Relaxed crystal structures

TiRuO4 (P21/c), relaxed in r2SCAN:
{"group": "P2_1/c", "cell": {"a": 5.943, "b": 4.607, "c": 5.468, "beta": 122.5}, "sites": [["Ru", "2a", 0, 0, 0], ["Ti", "2b", 0.5, 0, 0], ["O", "4e", 0.1522, 0.2994, 0.297], ["O", "4e", 0.6452, 0.2981, 0.3038]]}

PtRuO4 (I41md), relaxed in LAK:
{"group": "I4_1md", "cell": {"a": 6.472, "c": 6.343}, "sites": [["Ru", "4a", 0, 0, 0], ["Pt", "4a", 0, 0, 0.5035], ["O", "8b", 0, 0.3062, 0.0038], ["O", "8b", 0, 0.3103, 0.4994]]}

RuSbO4 (I41md), relaxed in LAK:
{"group": "I4_1md", "cell": {"a": 6.619, "c": 6.371}, "sites": [["Ru", "4a", 0, 0, 0], ["Sb", "4a", 0, 0, 0.5094], ["O", "8b", 0, 0.3056, 1.0002], ["O", "8b", 0, 0.3074, 0.515]]}

CrRuO4 (I41md), relaxed in LAK:
{"group": "I4_1md", "cell": {"a": 6.493, "c": 5.999}, "sites": [["Ru", "4a", 0, 0, 0], ["Cr", "4a", 0, 0, 0.4884], ["O", "8b", 0, 0.3086, 0.9914], ["O", "8b", 0, 0.3012, 0.4878]]}
